Relaxed structures from a DFT study of CH4 adsorbed on Si/Ti-terminated C54-TiSi2(131) (axes a < b < c)

They can include metastable forms and reference structures, such as a clean host or a free molecule. Learned potentials proposed many of the starting structures, and made any amorphous part.

A slab (CH4Si48Ti24), relaxed in rev-vdW-DF2 with the first 36 atoms held:
77
Lattice="11.2998 0 0 -0.3276 9.7828 0 0 0 25" pbc="T T F"
Ti 2.534 0.134 6.02
Si -0.004 1.211 6
Si 8.731 2.317 6.04
Ti 6.192 3.394 6.02
Si 3.653 4.472 6
Si 1.088 5.578 6.04
Ti 9.849 6.655 6.02
Si 7.311 7.733 6
Si 4.746 8.839 6.04
Si 6.667 0.95 6.575
Si 4.103 2.057 6.615
Ti 1.564 3.134 6.596
Si 10.325 4.211 6.575
Si 7.76 5.317 6.615
Ti 5.221 6.395 6.596
Si 2.682 7.472 6.575
Si 0.117 8.578 6.615
Ti 8.879 9.656 6.596
Si 4.083 0.167 8.302
Si 1.518 1.274 8.342
Ti 10.279 2.351 8.322
Si 7.74 3.428 8.302
Si 5.175 4.535 8.342
Ti 2.636 5.612 8.322
Si 0.098 6.689 8.302
Si 8.832 7.796 8.342
Ti 6.294 8.873 8.322
Si 8.189 1.013 8.918
Ti 5.651 2.09 8.898
Si 3.112 3.168 8.878
Si 0.547 4.274 8.918
Ti 9.308 5.351 8.898
Si 6.769 6.428 8.878
Si 4.204 7.535 8.918
Ti 1.666 8.612 8.898
Si 10.427 9.69 8.878
Si 0.515 2.391 10.627
Si 4.173 5.653 10.627
Si 7.83 8.911 10.622
Si 5.603 0.26 10.682
Ti 3.045 1.331 10.685
Si 9.26 3.519 10.681
Ti 6.704 4.592 10.678
Si 1.619 6.782 10.681
Ti 10.359 7.85 10.684
Ti 9.734 1.038 11.199
Si 7.228 2.151 11.193
Ti 2.087 4.303 11.199
Si 10.888 5.407 11.178
Ti 5.747 7.566 11.212
Si 3.246 8.671 11.181
Si 0.952 0.001 11.279
Si 4.615 3.263 11.291
Si 8.264 6.523 11.284
Ti 7.136 0.275 12.888
Si 4.686 1.289 12.907
Ti 10.789 3.544 12.89
Si 8.342 4.537 12.896
Ti 3.148 6.811 12.893
Si 0.698 7.807 12.908
Si 1.976 2.475 12.974
Si 5.63 5.727 12.963
Si 9.286 8.993 12.965
Ti 2.556 0.006 13.442
Ti 9.871 6.522 13.44
Si 11.261 1.051 13.485
Si 8.763 2.087 13.507
Ti 6.213 3.268 13.499
Si 3.597 4.323 13.475
Si 1.107 5.369 13.517
Si 7.284 7.567 13.497
Si 4.761 8.636 13.524
H 6.749 4.146 15.446
H 5.601 2.658 15.573
C 6.21 3.423 16.1
H 6.958 2.898 16.705
H 5.527 4.012 16.722

A slab (CH4Si48Ti24), relaxed in rev-vdW-DF2 with the first 36 atoms held:
77
Lattice="11.2998 0 0 -0.3276 9.7828 0 0 0 25" pbc="T T F"
Ti 2.534 0.134 6.02
Si -0.004 1.211 6
Si 8.731 2.317 6.04
Ti 6.192 3.394 6.02
Si 3.653 4.472 6
Si 1.088 5.578 6.04
Ti 9.849 6.655 6.02
Si 7.311 7.733 6
Si 4.746 8.839 6.04
Si 6.667 0.95 6.575
Si 4.103 2.057 6.615
Ti 1.564 3.134 6.596
Si 10.325 4.211 6.575
Si 7.76 5.317 6.615
Ti 5.221 6.395 6.596
Si 2.682 7.472 6.575
Si 0.117 8.578 6.615
Ti 8.879 9.656 6.596
Si 4.083 0.167 8.302
Si 1.518 1.274 8.342
Ti 10.279 2.351 8.322
Si 7.74 3.428 8.302
Si 5.175 4.535 8.342
Ti 2.636 5.612 8.322
Si 0.098 6.689 8.302
Si 8.832 7.796 8.342
Ti 6.294 8.873 8.322
Si 8.189 1.013 8.918
Ti 5.651 2.09 8.898
Si 3.112 3.168 8.878
Si 0.547 4.274 8.918
Ti 9.308 5.351 8.898
Si 6.769 6.428 8.878
Si 4.204 7.535 8.918
Ti 1.666 8.612 8.898
Si 10.427 9.69 8.878
Si 0.515 2.391 10.627
Si 4.173 5.653 10.627
Si 7.83 8.911 10.622
Si 5.603 0.261 10.682
Ti 3.045 1.332 10.686
Si 9.26 3.519 10.681
Ti 6.704 4.592 10.678
Si 1.619 6.782 10.681
Ti 10.359 7.851 10.684
Ti 9.734 1.038 11.198
Si 7.228 2.151 11.193
Ti 2.087 4.303 11.199
Si 10.888 5.407 11.178
Ti 5.747 7.566 11.212
Si 3.246 8.671 11.181
Si 0.952 0.001 11.279
Si 4.615 3.263 11.291
Si 8.264 6.523 11.284
Ti 7.136 0.275 12.888
Si 4.686 1.29 12.908
Ti 10.789 3.544 12.89
Si 8.342 4.537 12.894
Ti 3.148 6.811 12.893
Si 0.698 7.807 12.908
Si 1.976 2.476 12.975
Si 5.63 5.727 12.962
Si 9.286 8.993 12.966
Ti 2.556 0.007 13.442
Ti 9.871 6.522 13.44
Si 11.261 1.051 13.484
Si 8.764 2.087 13.507
Ti 6.214 3.269 13.499
Si 3.597 4.323 13.475
Si 1.107 5.368 13.518
Si 7.284 7.567 13.497
Si 4.761 8.637 13.524
H 6.744 4.161 15.44
H 5.621 2.656 15.579
C 6.22 3.433 16.1
H 6.978 2.923 16.703
H 5.53 4.013 16.722

A slab (CH4Si48Ti24), relaxed in rev-vdW-DF2 with the first 36 atoms held:
77
Lattice="11.2998 0 0 -0.3276 9.7828 0 0 0 25" pbc="T T F"
Ti 2.534 0.134 6.02
Si -0.004 1.211 6
Si 8.731 2.317 6.04
Ti 6.192 3.394 6.02
Si 3.653 4.472 6
Si 1.088 5.578 6.04
Ti 9.849 6.655 6.02
Si 7.311 7.733 6
Si 4.746 8.839 6.04
Si 6.667 0.95 6.575
Si 4.103 2.057 6.615
Ti 1.564 3.134 6.596
Si 10.325 4.211 6.575
Si 7.76 5.317 6.615
Ti 5.221 6.395 6.596
Si 2.682 7.472 6.575
Si 0.117 8.578 6.615
Ti 8.879 9.656 6.596
Si 4.083 0.167 8.302
Si 1.518 1.274 8.342
Ti 10.279 2.351 8.322
Si 7.74 3.428 8.302
Si 5.175 4.535 8.342
Ti 2.636 5.612 8.322
Si 0.098 6.689 8.302
Si 8.832 7.796 8.342
Ti 6.294 8.873 8.322
Si 8.189 1.013 8.918
Ti 5.651 2.09 8.898
Si 3.112 3.168 8.878
Si 0.547 4.274 8.918
Ti 9.308 5.351 8.898
Si 6.769 6.428 8.878
Si 4.204 7.535 8.918
Ti 1.666 8.612 8.898
Si 10.427 9.69 8.878
Si 0.515 2.391 10.627
Si 4.173 5.653 10.627
Si 7.83 8.911 10.622
Si 5.603 0.261 10.682
Ti 3.045 1.332 10.686
Si 9.26 3.519 10.681
Ti 6.704 4.592 10.678
Si 1.619 6.782 10.681
Ti 10.359 7.851 10.684
Ti 9.734 1.038 11.199
Si 7.228 2.151 11.193
Ti 2.087 4.303 11.199
Si 10.888 5.407 11.178
Ti 5.747 7.566 11.212
Si 3.246 8.671 11.181
Si 0.952 0.001 11.279
Si 4.615 3.263 11.292
Si 8.264 6.523 11.284
Ti 7.136 0.275 12.888
Si 4.686 1.289 12.908
Ti 10.789 3.544 12.89
Si 8.342 4.537 12.895
Ti 3.148 6.811 12.893
Si 0.698 7.807 12.908
Si 1.976 2.475 12.974
Si 5.63 5.728 12.963
Si 9.286 8.993 12.966
Ti 2.556 0.007 13.442
Ti 9.871 6.522 13.44
Si 11.261 1.051 13.485
Si 8.763 2.087 13.507
Ti 6.214 3.269 13.499
Si 3.597 4.322 13.475
Si 1.107 5.368 13.517
Si 7.284 7.567 13.497
Si 4.761 8.636 13.524
H 6.728 4.166 15.443
H 5.643 2.633 15.577
C 6.208 3.432 16.101
H 6.969 2.949 16.723
H 5.492 4 16.704
